Relaxed point defects in AgPtPS2 (Cmc21)

Each is one defect in a periodic cell, named by the atoms that it adds and removes. Nearby atoms may have rearranged, and its site needn't be the most stable one. Unless it was free, the lattice is the bulk crystal's, which may come from another functional.

One interstitial Pt atom (Ag12P12Pt13S24, charge -2), loosely relaxed in r2SCAN:
61
Lattice="11.0607 0 0 0 0 -11.5105 5.5303 8.6604 -5.7553" pbc="T T T"
S 15.808 7.521 -16.438
Pt 6.954 7.477 -15.918
Ag 12.853 8.106 -14.483
Ag 9.314 8.066 -14.287
Ag 5.196 8.096 -13.866
S 7.344 6.247 -13.731
S 11.05 6.264 -13.636
S 14.623 6.265 -13.575
P 5.562 3.986 -12.008
P 9.229 3.976 -12.047
P 12.936 4.021 -12.027
Ag 11.357 0.836 -11.557
Ag 7.528 0.581 -11.476
Ag 3.797 0.609 -11.448
Pt 7.399 5.338 -11.445
Pt 3.708 5.368 -11.399
Pt 11.08 5.359 -11.427
S 5.589 6.873 -10.906
S 9.23 6.854 -10.88
S 9.295 2.34 -10.79
S 12.911 6.893 -10.833
S 5.62 2.347 -10.72
S 1.983 2.397 -10.747
P 7.382 4.629 -9.116
P 11.061 4.625 -9.139
P 3.718 4.66 -9.113
Ag 5.588 8.001 -8.641
Ag 9.056 8.015 -8.609
Pt 9.237 3.241 -8.531
Pt 5.533 3.276 -8.477
Pt 12.931 3.283 -8.522
Ag 12.792 7.968 -8.517
S 7.369 1.727 -7.955
S 3.69 1.747 -7.95
S 11.089 1.799 -7.947
S 14.755 6.334 -7.859
S 7.336 6.263 -7.778
S 10.976 6.272 -7.847
P 9.279 3.879 -6.27
P 12.959 3.981 -6.261
P 5.543 4.058 -6.213
Ag 3.744 0.537 -5.715
Ag 7.321 0.578 -5.704
Ag 11.183 0.612 -5.593
Pt 7.471 5.214 -5.629
Pt 11.085 5.275 -5.639
Pt 3.68 5.41 -5.627
S 9.211 6.92 -5.084
S 12.827 6.879 -5.14
S 9.25 2.204 -4.991
S 1.931 2.318 -4.989
S 5.492 2.339 -4.993
P 7.392 4.536 -3.403
P 3.698 4.625 -3.382
P 11.059 4.578 -3.394
Pt 5.531 3.224 -2.757
Pt 9.227 3.186 -2.775
Pt 12.927 3.239 -2.762
S 11.103 1.692 -2.296
S 3.685 1.696 -2.207
S 7.353 1.679 -2.229

One interstitial Pt atom (Ag12P12Pt13S24, charge -1, atomic moments summing to 0.8 μB), loosely relaxed in r2SCAN:
61
Lattice="11.0607 0 0 0 0 -11.5105 5.5303 8.6604 -5.7553" pbc="T T T"
S 15.821 7.516 -16.45
Pt 6.946 7.484 -15.919
Ag 12.838 8.099 -14.481
Ag 9.299 8.054 -14.294
Ag 5.198 8.086 -13.852
S 7.343 6.246 -13.708
S 11.048 6.271 -13.635
S 14.621 6.265 -13.576
P 5.565 3.987 -12.007
P 9.227 3.981 -12.038
P 12.936 4.019 -12.021
Ag 3.805 0.614 -11.458
Ag 7.477 0.565 -11.468
Ag 11.334 0.866 -11.536
Pt 7.401 5.346 -11.44
Pt 3.71 5.366 -11.398
Pt 11.08 5.359 -11.426
S 5.583 6.878 -10.904
S 9.236 6.859 -10.874
S 9.265 2.34 -10.78
S 12.918 6.885 -10.832
S 5.615 2.343 -10.721
S 1.987 2.394 -10.738
P 7.385 4.629 -9.12
P 11.061 4.619 -9.142
P 3.714 4.656 -9.113
Ag 5.591 8.019 -8.652
Ag 9.071 8.023 -8.612
Pt 9.232 3.231 -8.532
Pt 5.538 3.274 -8.486
Pt 12.931 3.276 -8.51
Ag 12.805 7.959 -8.513
S 3.695 1.741 -7.954
S 7.365 1.724 -7.956
S 11.087 1.789 -7.959
S 14.767 6.331 -7.852
S 7.338 6.271 -7.795
S 10.978 6.266 -7.847
P 9.274 3.876 -6.274
P 12.962 3.976 -6.258
P 5.562 4.041 -6.221
Ag 3.752 0.539 -5.723
Ag 7.325 0.569 -5.702
Ag 11.172 0.622 -5.597
Pt 7.479 5.239 -5.641
Pt 11.077 5.28 -5.642
Pt 3.699 5.4 -5.635
S 12.838 6.847 -5.137
S 9.211 6.919 -5.11
S 9.238 2.221 -4.992
S 1.928 2.322 -4.987
S 5.509 2.339 -4.991
P 7.394 4.54 -3.398
P 3.709 4.624 -3.379
P 11.058 4.583 -3.39
Pt 5.536 3.219 -2.753
Pt 9.223 3.195 -2.772
Pt 12.926 3.248 -2.765
S 11.1 1.707 -2.291
S 3.682 1.703 -2.213
S 7.363 1.675 -2.229

One interstitial P atom (Ag12P13Pt12S24, charge +1), loosely relaxed in r2SCAN:
61
Lattice="11.0607 0 0 0 0 -11.5105 5.5303 8.6604 -5.7553" pbc="T T T"
S 15.608 7.487 -16.484
P 6.558 7.454 -16.267
Ag 9.486 8.215 -14.542
Ag 12.669 8.04 -14.258
Ag 5.771 7.858 -13.894
S 11.008 6.215 -13.605
S 7.587 6.257 -13.569
S 14.68 6.318 -13.588
P 9.235 3.95 -11.994
P 5.564 4.021 -11.979
P 12.952 3.985 -12.008
Ag 3.966 0.548 -11.543
Ag 7.17 0.498 -11.543
Ag 11.19 0.93 -11.482
Pt 11.091 5.307 -11.394
Pt 3.717 5.378 -11.398
Pt 7.425 5.364 -11.38
S 5.574 6.904 -10.92
S 12.904 6.86 -10.852
S 9.159 2.293 -10.753
S 9.298 6.859 -10.834
S 2.024 2.328 -10.741
S 5.589 2.393 -10.684
P 11.077 4.555 -9.135
P 3.686 4.656 -9.109
P 7.4 4.651 -9.09
Ag 5.482 7.99 -8.681
Ag 9.291 8.031 -8.576
Ag 12.703 8.047 -8.628
Pt 9.223 3.202 -8.518
Pt 12.935 3.212 -8.512
Pt 5.543 3.324 -8.452
S 7.337 1.736 -7.953
S 11.072 1.672 -8.037
S 3.746 1.753 -7.883
S 14.652 6.346 -7.865
S 11.041 6.202 -7.847
S 7.381 6.355 -7.828
P 9.228 3.907 -6.261
P 12.934 3.91 -6.251
P 5.54 4.15 -6.204
Ag 7.273 0.552 -5.72
Ag 11.105 0.657 -5.679
Pt 11.084 5.244 -5.652
Ag 3.93 0.565 -5.624
Pt 3.601 5.425 -5.644
Pt 7.456 5.444 -5.581
S 9.381 6.852 -5.104
S 1.955 2.271 -4.971
S 9.205 2.251 -4.982
S 5.592 2.461 -4.976
S 12.775 6.854 -5.041
P 3.669 4.649 -3.354
P 7.41 4.61 -3.356
P 11.067 4.551 -3.376
Pt 9.219 3.198 -2.761
Pt 12.921 3.222 -2.756
Pt 5.536 3.292 -2.735
S 11.074 1.68 -2.298
S 3.73 1.733 -2.225
S 7.333 1.717 -2.215

One interstitial P atom (Ag12P13Pt12S24, charge +3), loosely relaxed in r2SCAN:
61
Lattice="11.0607 0 0 0 0 -11.5105 5.5303 8.6604 -5.7553" pbc="T T T"
P 8.315 8.611 -15.301
Ag 5.531 8.253 -14.666
Ag 13.146 8.126 -14.469
S 7.097 6.264 -13.578
S 11.224 6.323 -13.621
S 14.788 6.311 -13.64
Ag 9.129 7.622 -13.295
P 12.905 4.049 -12.064
P 5.528 3.979 -12.024
P 9.218 4.024 -12.003
Ag 10.716 0.501 -11.68
Ag 3.559 0.994 -11.566
Ag 7.55 0.556 -11.531
Pt 3.694 5.358 -11.432
Pt 7.344 5.358 -11.388
Pt 11.086 5.389 -11.404
S 12.946 6.887 -10.875
S 5.623 2.304 -10.772
S 1.641 2.395 -10.806
S 5.514 6.866 -10.835
S 9.23 6.921 -10.844
S 9.233 2.38 -10.725
P 3.66 4.589 -9.172
P 7.353 4.64 -9.126
P 11.026 4.662 -9.122
Ag 12.941 8.099 -8.663
Ag 5.31 8.042 -8.606
Pt 5.518 3.212 -8.55
Pt 12.851 3.226 -8.537
Pt 9.188 3.289 -8.486
Ag 9.166 7.99 -8.515
S 3.657 1.564 -8.097
S 7.378 1.735 -7.952
S 10.99 1.755 -7.902
S 7.269 6.317 -7.876
S 11.075 6.334 -7.86
S 14.659 6.252 -7.897
P 5.525 3.985 -6.293
P 12.898 3.993 -6.281
P 9.211 4.062 -6.241
Ag 7.542 0.582 -5.704
Ag 10.967 0.555 -5.671
Pt 3.677 5.353 -5.678
Pt 7.352 5.413 -5.669
Pt 11.077 5.415 -5.646
Ag 3.707 0.761 -5.459
S 5.473 6.87 -5.172
S 9.179 7.164 -5.156
S 12.941 6.879 -5.121
S 5.631 2.348 -5.02
S 1.758 2.359 -5.015
S 9.226 2.41 -4.98
P 3.678 4.647 -3.397
P 7.359 4.64 -3.393
P 11.052 4.659 -3.382
Pt 5.521 3.259 -2.791
Pt 12.879 3.274 -2.791
Pt 9.205 3.302 -2.75
S 3.671 1.734 -2.351
S 11.021 1.754 -2.279
S 7.374 1.758 -2.224

One interstitial P atom (Ag12P13Pt12S24, charge -1), loosely relaxed in r2SCAN:
61
Lattice="11.0607 0 0 0 0 -11.5105 5.5303 8.6604 -5.7553" pbc="T T T"
Ag 5.504 8.065 -14.508
Ag 9.162 7.949 -14.429
Ag 12.866 8.041 -14.435
S 7.329 6.29 -13.579
S 11.036 6.28 -13.585
S 14.72 6.313 -13.577
P 5.577 4.047 -11.988
P 9.246 3.969 -11.962
P 12.901 4.007 -11.973
Ag 7.624 0.478 -11.52
Ag 11.221 0.471 -11.513
Pt 3.701 5.35 -11.363
Pt 7.394 5.368 -11.366
Pt 11.079 5.359 -11.362
Ag 4.143 1.1 -11.055
S 5.561 6.868 -10.785
S 9.243 6.862 -10.802
S 12.925 6.872 -10.792
S 9.349 2.294 -10.715
S 1.841 2.358 -10.721
S 5.945 2.442 -10.679
P 7.373 4.541 -9.093
P 3.678 4.571 -9.091
P 11.042 4.576 -9.085
Ag 9.434 8.353 -8.892
Pt 5.523 3.194 -8.47
Pt 9.212 3.168 -8.476
Pt 12.88 3.204 -8.478
Ag 5.484 7.923 -8.457
Ag 12.701 7.941 -8.464
S 3.645 1.642 -8.015
S 7.359 1.657 -7.891
S 11.057 1.652 -7.893
S 7.355 6.143 -7.836
S 10.906 6.223 -7.808
S 14.673 6.235 -7.82
S 8.523 8.056 -6.317
P 5.468 3.888 -6.214
P 9.202 3.9 -6.2
P 12.897 3.926 -6.219
Ag 3.635 0.499 -5.851
Ag 7.334 0.586 -5.586
Ag 11.168 0.562 -5.591
Pt 7.357 5.197 -5.578
Pt 3.66 5.294 -5.62
Pt 11.006 5.3 -5.614
S 5.513 6.778 -5.105
S 12.89 6.837 -5.096
P 9.127 6.654 -4.988
S 5.445 2.25 -4.914
S 1.923 2.279 -4.93
S 9.254 2.25 -4.922
P 3.671 4.635 -3.337
P 7.378 4.581 -3.319
P 11.045 4.596 -3.336
Pt 9.218 3.209 -2.704
Pt 5.525 3.27 -2.711
Pt 12.9 3.257 -2.722
S 7.352 1.679 -2.205
S 11.065 1.676 -2.209
S 3.707 1.858 -2.083

One interstitial P atom (Ag12P13Pt12S24, charge -3), loosely relaxed in r2SCAN:
61
Lattice="11.0607 0 0 0 0 -11.5105 5.5303 8.6604 -5.7553" pbc="T T T"
P 7.396 7.983 -15.385
Ag 12.926 8.277 -14.617
Ag 15.889 8.167 -14.128
Ag 9.78 8.078 -14.01
S 7.373 6.503 -13.788
S 11.232 6.211 -13.605
S 14.59 6.207 -13.615
P 12.904 3.943 -12.02
P 5.584 4.034 -12.029
P 9.19 4.037 -12.023
Ag 7.473 0.563 -11.585
Ag 10.777 0.66 -11.589
Ag 3.901 0.839 -11.42
Pt 3.695 5.323 -11.402
Pt 11.078 5.346 -11.401
Pt 7.381 5.351 -11.402
S 5.53 6.868 -10.926
S 9.243 6.893 -10.938
S 1.789 2.287 -10.818
S 12.929 6.872 -10.817
S 5.677 2.396 -10.724
S 9.185 2.395 -10.731
P 3.675 4.616 -9.115
P 11.054 4.629 -9.107
P 7.368 4.673 -9.088
Ag 5.486 7.988 -8.672
Ag 9.161 8.034 -8.722
Pt 12.901 3.222 -8.558
Pt 5.53 3.294 -8.459
Pt 9.197 3.291 -8.454
Ag 12.834 7.97 -8.499
S 3.704 1.748 -8.005
S 7.361 1.776 -7.871
S 11.016 1.757 -7.937
S 7.36 6.343 -7.815
S 11.002 6.293 -7.804
S 14.728 6.276 -7.816
P 12.909 3.874 -6.289
P 5.5 4.031 -6.226
P 9.249 4.047 -6.225
Ag 3.781 0.617 -5.687
Ag 11.001 0.581 -5.653
Pt 7.389 5.325 -5.676
Ag 7.442 0.562 -5.634
Pt 3.649 5.293 -5.632
Pt 11.121 5.305 -5.623
S 12.917 6.889 -5.107
S 1.864 2.198 -5.003
S 5.552 2.337 -4.993
S 9.238 2.351 -4.986
S 5.69 7.131 -4.973
S 9.036 7.193 -5.016
P 3.67 4.577 -3.413
P 11.071 4.588 -3.414
P 7.371 4.664 -3.41
Pt 12.894 3.182 -2.786
Pt 5.524 3.258 -2.766
Pt 9.212 3.269 -2.758
S 7.365 1.724 -2.278
S 11.012 1.687 -2.284
S 3.706 1.681 -2.239

One interstitial P atom (Ag12P13Pt12S24, charge +2, atomic moments summing to 0.7 μB), loosely relaxed in r2SCAN:
61
Lattice="11.0607 0 0 0 0 -11.5105 5.5303 8.6604 -5.7553" pbc="T T T"
P 8.482 8.426 -15.312
Ag 5.925 8.414 -14.836
Ag 13.151 8.109 -14.439
S 7.088 6.249 -13.593
S 11.269 6.298 -13.635
S 14.819 6.307 -13.638
Ag 9.205 7.563 -13.256
P 5.524 3.975 -12.023
P 9.224 4.021 -12.006
P 12.9 4.034 -12.04
Ag 10.7 0.456 -11.732
Ag 7.533 0.589 -11.478
Ag 3.572 0.967 -11.53
Pt 7.35 5.347 -11.394
Pt 3.693 5.357 -11.429
Pt 11.081 5.399 -11.405
S 5.521 6.867 -10.858
S 12.944 6.885 -10.868
S 1.675 2.399 -10.773
S 9.217 6.933 -10.844
S 5.603 2.317 -10.749
S 9.262 2.373 -10.73
P 3.651 4.626 -9.151
P 7.338 4.626 -9.134
P 11.021 4.672 -9.129
Ag 12.89 8.095 -8.658
Ag 5.317 8.035 -8.634
Pt 5.498 3.243 -8.53
Pt 9.187 3.289 -8.499
Pt 12.852 3.277 -8.509
Ag 9.085 8.011 -8.541
S 7.367 1.738 -7.963
S 3.641 1.76 -7.994
S 11.008 1.765 -7.893
S 7.25 6.313 -7.891
S 14.653 6.284 -7.87
S 11.025 6.355 -7.867
P 5.498 3.983 -6.278
P 9.198 4.045 -6.256
P 12.88 4.014 -6.26
Ag 7.504 0.566 -5.737
Ag 10.936 0.562 -5.667
Pt 3.656 5.352 -5.654
Pt 7.338 5.394 -5.692
Pt 11.058 5.414 -5.647
Ag 3.664 0.796 -5.548
S 9.129 7.051 -5.248
S 5.476 6.855 -5.135
S 12.918 6.898 -5.117
S 5.605 2.334 -5.005
S 1.736 2.367 -4.998
S 9.195 2.398 -4.986
P 3.673 4.643 -3.376
P 7.341 4.629 -3.399
P 11.043 4.649 -3.389
Pt 5.514 3.242 -2.787
Pt 9.194 3.295 -2.754
Pt 12.873 3.27 -2.778
S 3.655 1.725 -2.313
S 11.01 1.747 -2.283
S 7.368 1.75 -2.208

One interstitial P atom (Ag12P13Pt12S24, charge -2, atomic moments summing to 0.7 μB), loosely relaxed in r2SCAN:
61
Lattice="11.0607 0 0 0 0 -11.5105 5.5303 8.6604 -5.7553" pbc="T T T"
P 7.368 7.977 -15.326
Ag 12.92 8.275 -14.634
Ag 15.879 8.183 -14.115
Ag 9.746 8.054 -13.947
S 7.358 6.447 -13.771
S 11.242 6.213 -13.61
S 14.587 6.212 -13.61
P 12.909 3.942 -12.024
P 5.572 4.022 -12.019
P 9.202 4.032 -12.021
Ag 7.488 0.56 -11.594
Ag 10.809 0.648 -11.586
Ag 3.858 0.802 -11.428
Pt 3.69 5.327 -11.402
Pt 11.086 5.348 -11.409
Pt 7.38 5.371 -11.408
S 5.524 6.867 -10.901
S 9.252 6.901 -10.945
S 1.792 2.289 -10.813
S 12.928 6.872 -10.817
S 5.666 2.381 -10.728
S 9.19 2.391 -10.736
P 3.675 4.61 -9.12
P 11.056 4.638 -9.114
P 7.372 4.675 -9.1
Ag 9.175 8.047 -8.732
Pt 12.897 3.219 -8.553
Ag 5.461 7.992 -8.636
Pt 5.54 3.293 -8.475
Pt 9.205 3.3 -8.467
Ag 12.827 7.979 -8.508
S 3.716 1.74 -8.038
S 7.374 1.772 -7.881
S 11.009 1.777 -7.926
S 10.99 6.302 -7.814
S 14.714 6.269 -7.826
S 7.357 6.352 -7.836
P 12.906 3.892 -6.289
P 5.508 4.03 -6.237
P 9.252 4.048 -6.232
Ag 3.797 0.642 -5.687
Ag 7.441 0.557 -5.65
Pt 7.396 5.343 -5.688
Ag 11.014 0.582 -5.633
Pt 3.661 5.299 -5.64
Pt 11.106 5.319 -5.633
S 12.919 6.886 -5.121
S 1.873 2.217 -5.007
S 5.571 2.345 -4.996
S 9.235 2.356 -4.988
S 5.691 7.105 -4.957
S 9.03 7.155 -4.971
P 3.678 4.583 -3.416
P 7.371 4.644 -3.42
P 11.068 4.591 -3.416
Pt 12.9 3.194 -2.789
Pt 5.525 3.256 -2.763
Pt 9.212 3.265 -2.76
S 7.366 1.728 -2.275
S 11.022 1.697 -2.285
S 3.708 1.689 -2.24

One interstitial S atom (Ag12P12Pt12S25, charge +2), loosely relaxed in r2SCAN:
61
Lattice="11.0607 0 0 0 0 -11.5105 5.5303 8.6604 -5.7553" pbc="T T T"
Ag 9.51 8.209 -14.603
Ag 12.587 8.149 -14.435
Ag 5.459 7.651 -14.329
S 7.471 6.344 -13.641
S 11.022 6.29 -13.591
S 14.576 6.339 -13.622
P 9.209 3.996 -12.006
P 12.903 4.006 -12.001
P 5.529 4.083 -12.028
Ag 7.298 0.593 -11.543
Ag 3.848 0.684 -11.478
Ag 11.06 0.697 -11.459
Pt 11.065 5.346 -11.383
Pt 3.665 5.429 -11.424
Pt 7.385 5.427 -11.427
S 5.535 6.916 -10.89
S 9.26 6.902 -10.889
S 12.871 6.904 -10.834
S 1.914 2.335 -10.744
S 9.167 2.316 -10.749
S 5.586 2.443 -10.743
P 7.366 4.736 -9.161
P 11.041 4.539 -9.117
P 3.659 4.749 -9.148
Ag 9.198 8.119 -8.685
Ag 12.719 8.049 -8.552
Pt 9.106 3.23 -8.506
Pt 12.977 3.248 -8.509
Pt 5.512 3.388 -8.525
Ag 5.512 8.029 -8.539
S 3.803 1.767 -7.916
S 7.21 1.783 -7.938
S 10.983 6.237 -7.885
S 7.398 6.393 -7.875
S 14.669 6.411 -7.862
S 1.02 1.157 -7.827
S 10.034 1.201 -7.709
P 9.196 4.021 -6.251
P 5.527 4.104 -6.266
P 12.927 4.051 -6.259
Ag 7.279 0.592 -5.679
Pt 7.382 5.434 -5.672
Pt 11.059 5.383 -5.663
Pt 3.684 5.453 -5.67
Ag 3.947 0.602 -5.648
Ag 11.326 0.673 -5.296
S 9.258 6.936 -5.174
S 5.544 6.976 -5.192
S 12.873 6.921 -5.105
S 2.006 2.407 -4.963
S 9.218 2.358 -4.984
S 5.583 2.458 -4.987
P 11.048 4.644 -3.385
P 3.665 4.684 -3.395
P 7.376 4.677 -3.393
Pt 5.517 3.33 -2.759
Pt 9.206 3.272 -2.77
Pt 12.896 3.285 -2.755
S 7.326 1.767 -2.26
S 3.696 1.772 -2.224
S 11.047 1.76 -2.237

One interstitial S atom (Ag12P12Pt12S25, charge -2), loosely relaxed in r2SCAN:
61
Lattice="11.0607 0 0 0 0 -11.5105 5.5303 8.6604 -5.7553" pbc="T T T"
S 6.615 7.47 -16.444
Ag 9.43 8.152 -14.488
Ag 12.508 8.194 -14.494
Ag 5.418 7.898 -13.913
S 11.044 6.241 -13.596
S 7.452 6.307 -13.592
S 14.596 6.274 -13.591
P 5.574 4.027 -11.997
P 9.227 3.977 -11.99
P 12.971 3.984 -11.999
Ag 4.046 0.534 -11.554
Ag 7.14 0.496 -11.591
Ag 11.162 1.072 -11.432
Pt 11.1 5.303 -11.385
Pt 3.713 5.38 -11.39
Pt 7.436 5.378 -11.391
S 5.584 6.9 -10.872
S 9.289 6.884 -10.822
S 12.908 6.871 -10.839
S 2.071 2.347 -10.724
S 9.103 2.328 -10.738
S 5.597 2.392 -10.724
P 3.716 4.648 -9.103
P 7.405 4.641 -9.097
P 11.085 4.553 -9.119
Ag 5.537 8.002 -8.643
Ag 12.843 7.985 -8.564
Pt 9.218 3.22 -8.495
Pt 12.961 3.228 -8.496
Pt 5.559 3.295 -8.467
Ag 9.227 7.994 -8.528
S 11.081 1.669 -8.077
S 3.758 1.733 -7.91
S 7.34 1.725 -7.88
S 11.06 6.204 -7.85
S 7.389 6.31 -7.81
S 14.732 6.314 -7.817
P 9.262 3.908 -6.239
P 12.948 3.906 -6.236
P 5.57 4.109 -6.201
Ag 3.758 0.555 -5.688
Ag 11.13 0.622 -5.731
Ag 7.354 0.589 -5.595
Pt 11.108 5.264 -5.643
Pt 3.645 5.354 -5.602
Pt 7.509 5.351 -5.597
S 9.437 6.886 -5.101
S 12.774 6.883 -5.061
S 1.897 2.253 -4.966
S 9.276 2.251 -4.964
S 5.557 2.399 -4.97
S 15.589 7.501 -5.032
P 7.422 4.636 -3.351
P 11.086 4.573 -3.364
P 3.685 4.624 -3.348
Pt 9.227 3.218 -2.74
Pt 12.933 3.214 -2.748
Pt 5.564 3.278 -2.741
S 11.076 1.681 -2.271
S 3.74 1.704 -2.23
S 7.369 1.701 -2.238

One interstitial S atom (Ag12P12Pt12S25, charge +1, atomic moments summing to 0.8 μB), loosely relaxed in r2SCAN:
61
Lattice="11.0607 0 0 0 0 -11.5105 5.5303 8.6604 -5.7553" pbc="T T T"
Ag 9.491 8.211 -14.573
Ag 5.468 7.636 -14.362
Ag 12.585 8.146 -14.433
S 7.486 6.344 -13.637
S 10.995 6.291 -13.591
S 14.57 6.342 -13.624
P 9.212 3.997 -12.005
P 12.912 4.015 -12.007
P 5.528 4.08 -12.026
Ag 7.303 0.594 -11.529
Ag 3.838 0.654 -11.493
Ag 11.091 0.687 -11.471
Pt 11.065 5.343 -11.384
Pt 3.672 5.43 -11.423
Pt 7.389 5.42 -11.43
S 5.544 6.912 -10.884
S 9.264 6.904 -10.876
S 1.926 2.345 -10.75
S 12.876 6.905 -10.837
S 9.184 2.322 -10.747
S 5.574 2.446 -10.741
P 7.367 4.743 -9.158
P 3.665 4.752 -9.151
P 11.044 4.541 -9.118
Ag 9.237 8.127 -8.676
Ag 12.711 8.063 -8.559
Pt 9.105 3.238 -8.51
Pt 12.982 3.254 -8.514
Pt 5.514 3.396 -8.525
Ag 5.503 8.028 -8.53
S 3.809 1.78 -7.92
S 7.209 1.785 -7.94
S 10.99 6.235 -7.881
S 7.402 6.396 -7.871
S 14.661 6.409 -7.862
S 1.025 1.171 -7.846
S 10.036 1.202 -7.738
P 12.928 4.037 -6.255
P 5.532 4.105 -6.265
P 9.193 4.019 -6.249
Ag 3.939 0.606 -5.651
Ag 7.291 0.591 -5.677
Pt 3.682 5.443 -5.669
Pt 7.384 5.435 -5.668
Pt 11.062 5.369 -5.662
Ag 11.257 0.66 -5.301
S 9.264 6.926 -5.157
S 5.543 6.971 -5.203
S 12.876 6.916 -5.104
S 1.982 2.396 -4.967
S 9.212 2.364 -4.976
S 5.587 2.456 -4.989
P 11.044 4.642 -3.379
P 3.654 4.685 -3.389
P 7.383 4.68 -3.386
Pt 5.514 3.342 -2.762
Pt 9.198 3.272 -2.766
Pt 12.892 3.285 -2.758
S 3.698 1.784 -2.222
S 7.318 1.772 -2.247
S 11.044 1.758 -2.237

One interstitial S atom (Ag12P12Pt12S25, charge -1, atomic moments summing to 0.8 μB), loosely relaxed in r2SCAN:
61
Lattice="11.0607 0 0 0 0 -11.5105 5.5303 8.6604 -5.7553" pbc="T T T"
S 6.606 7.457 -16.411
Ag 9.419 8.136 -14.467
Ag 12.569 8.161 -14.464
Ag 5.423 7.918 -13.883
S 11.04 6.237 -13.601
S 7.447 6.311 -13.586
S 14.6 6.283 -13.579
P 5.57 4.024 -11.994
P 9.232 3.975 -11.995
P 12.97 3.979 -12.001
Ag 7.174 0.503 -11.572
Ag 4.014 0.544 -11.527
Ag 11.171 1.03 -11.485
Pt 11.103 5.309 -11.391
Pt 3.713 5.374 -11.388
Pt 7.43 5.374 -11.395
S 5.583 6.893 -10.877
S 9.298 6.87 -10.83
S 12.915 6.866 -10.832
S 2.054 2.338 -10.731
S 9.137 2.323 -10.742
S 5.606 2.39 -10.712
P 3.711 4.642 -9.101
P 7.402 4.642 -9.102
P 11.084 4.557 -9.128
Ag 5.511 8.003 -8.644
Ag 12.817 7.997 -8.558
Pt 9.22 3.218 -8.505
Pt 12.95 3.221 -8.505
Pt 5.554 3.293 -8.462
Ag 9.233 8.004 -8.537
S 11.08 1.681 -8.059
S 3.747 1.732 -7.908
S 7.347 1.73 -7.897
S 11.051 6.206 -7.847
S 7.385 6.319 -7.824
S 14.717 6.314 -7.828
P 9.255 3.905 -6.247
P 12.948 3.902 -6.244
P 5.565 4.116 -6.203
Ag 3.83 0.561 -5.661
Ag 11.122 0.634 -5.693
Ag 7.338 0.57 -5.633
Pt 11.103 5.256 -5.648
Pt 3.633 5.374 -5.609
Pt 7.51 5.374 -5.613
S 9.424 6.875 -5.105
S 12.781 6.864 -5.071
S 1.926 2.254 -4.967
S 9.249 2.257 -4.969
S 5.577 2.417 -4.971
S 15.582 7.494 -5.016
P 7.421 4.645 -3.35
P 11.082 4.568 -3.368
P 3.687 4.634 -3.348
Pt 12.936 3.215 -2.754
Pt 9.226 3.219 -2.748
Pt 5.556 3.283 -2.74
S 11.076 1.69 -2.296
S 3.737 1.712 -2.224
S 7.363 1.713 -2.234

Ag in place of one Pt atom (Ag13P12Pt11S24, charge -3), loosely relaxed in r2SCAN:
60
Lattice="11.0607 0 0 0 0 -11.5105 5.5303 8.6604 -5.7553" pbc="T T T"
Ag 12.848 8.138 -14.498
Ag 5.427 8.005 -14.33
Ag 9.163 8.01 -14.248
S 11.106 6.404 -13.747
S 7.296 6.278 -13.616
S 14.685 6.283 -13.606
P 5.535 3.977 -12.003
P 9.172 4.003 -12.009
P 12.973 3.988 -12.007
Ag 7.363 0.551 -11.569
Ag 3.861 0.553 -11.438
Pt 3.749 5.365 -11.391
Pt 7.328 5.369 -11.401
Ag 11.088 0.694 -11.27
Ag 11.095 5.482 -11.349
S 5.539 6.961 -10.851
S 9.09 7.008 -10.936
S 13.093 7.03 -10.833
S 1.983 2.321 -10.73
S 5.596 2.317 -10.737
S 9.133 2.328 -10.729
P 3.696 4.635 -9.122
P 11.047 4.649 -9.065
P 7.354 4.65 -9.127
Ag 9.04 8.079 -8.729
Ag 5.504 8.187 -8.725
Pt 5.524 3.246 -8.507
Pt 9.198 3.286 -8.484
Pt 12.9 3.274 -8.482
Ag 12.91 7.946 -8.51
S 11.044 1.747 -8.052
S 3.69 1.722 -7.967
S 7.344 1.716 -7.919
S 7.317 6.321 -7.855
S 10.976 6.319 -7.825
S 14.806 6.297 -7.844
P 5.54 3.97 -6.244
P 9.23 4.028 -6.249
P 12.896 4.019 -6.247
Ag 11.047 0.558 -5.885
Ag 7.698 0.645 -5.68
Ag 3.536 0.696 -5.676
Pt 7.372 5.369 -5.655
Pt 3.712 5.356 -5.646
Pt 11.061 5.398 -5.632
S 5.545 6.92 -5.125
S 9.199 6.893 -5.075
S 12.949 6.882 -5.136
S 5.577 2.305 -4.989
S 1.771 2.367 -5.003
S 9.327 2.392 -4.993
P 3.679 4.612 -3.366
P 7.353 4.618 -3.374
P 11.065 4.69 -3.344
Pt 5.517 3.237 -2.758
Pt 9.198 3.272 -2.751
Pt 12.909 3.25 -2.749
S 7.367 1.703 -2.281
S 3.677 1.698 -2.194
S 11.039 1.759 -2.115
